Relaxed structures from a DFT study of the aqueous oxidation of the Ge-Ge bond of Ge(GeH3)3-GeH3 (a cluster model of germanium) by H2O2; 3 further explicit waters, one-step oxidation

They can include metastable forms and fragments. Learned potentials proposed many of the starting structures.

The reactants' complex (5 Ge, 20 H and 5 O atoms, singlet), relaxed in B3LYP-D4 in a continuum of water:
30
pbc="F F F"
Ge 0.22 1.262 -1.327
Ge -1.031 -0.829 -1.46
Ge -2.426 -0.753 -3.46
Ge 0.519 -2.703 -1.649
Ge -2.477 -1.157 0.478
O 3.509 0.684 1.717
O 3.354 1.598 2.823
O -0.477 1.477 2.331
O 1.498 3.291 1.845
O 1.177 -0.733 1.947
H 0.702 1.665 -2.739
H 1.46 1.136 -0.422
H -0.668 2.403 -0.787
H -1.563 -0.57 -4.728
H -3.426 0.423 -3.393
H -3.238 -2.058 -3.617
H -0.238 -4.035 -1.833
H 1.382 -2.822 -0.372
H 1.473 -2.52 -2.85
H -1.709 -1.762 1.671
H -3.089 0.187 0.934
H -3.637 -2.114 0.123
H 2.704 0.109 1.795
H 2.72 2.278 2.457
H 0.023 0.644 2.172
H -1.196 1.466 1.681
H 1.603 3.365 0.883
H 0.72 2.689 1.965
H 0.973 -1.244 1.146
H 1.137 -1.378 2.671

The products' complex (5 Ge, 20 H and 5 O atoms, singlet), relaxed in B3LYP-D4 in a continuum of water:
30
pbc="F F F"
Ge -0.522 2.966 -1.804
Ge -0.441 1.209 -0.098
Ge 1.693 1.236 1.093
Ge -2.422 1.196 1.344
Ge -1.698 -0.917 -2.233
O -0.459 -0.422 -0.985
O -0.182 -2.419 0.919
O 2.564 -2.749 0.455
O 2.082 -1.116 -1.697
O -0.448 -1.277 3.403
H -0.373 4.34 -1.118
H 0.628 2.79 -2.817
H -1.863 2.94 -2.566
H 2.861 1.351 0.092
H 1.716 2.47 2.019
H 1.895 -0.03 1.945
H -2.938 -0.247 1.5
H -2.083 1.764 2.737
H -3.545 2.057 0.728
H -1.358 -0.168 -3.531
H -1.52 -2.435 -2.361
H -3.079 -0.518 -1.687
H 1.155 -0.842 -1.475
H -0.333 -1.715 0.246
H 3.022 -2.222 1.128
H 0.777 -2.621 0.827
H 2.6 -0.3 -1.625
H 2.485 -2.145 -0.325
H 0.138 -0.506 3.385
H -0.352 -1.673 2.501
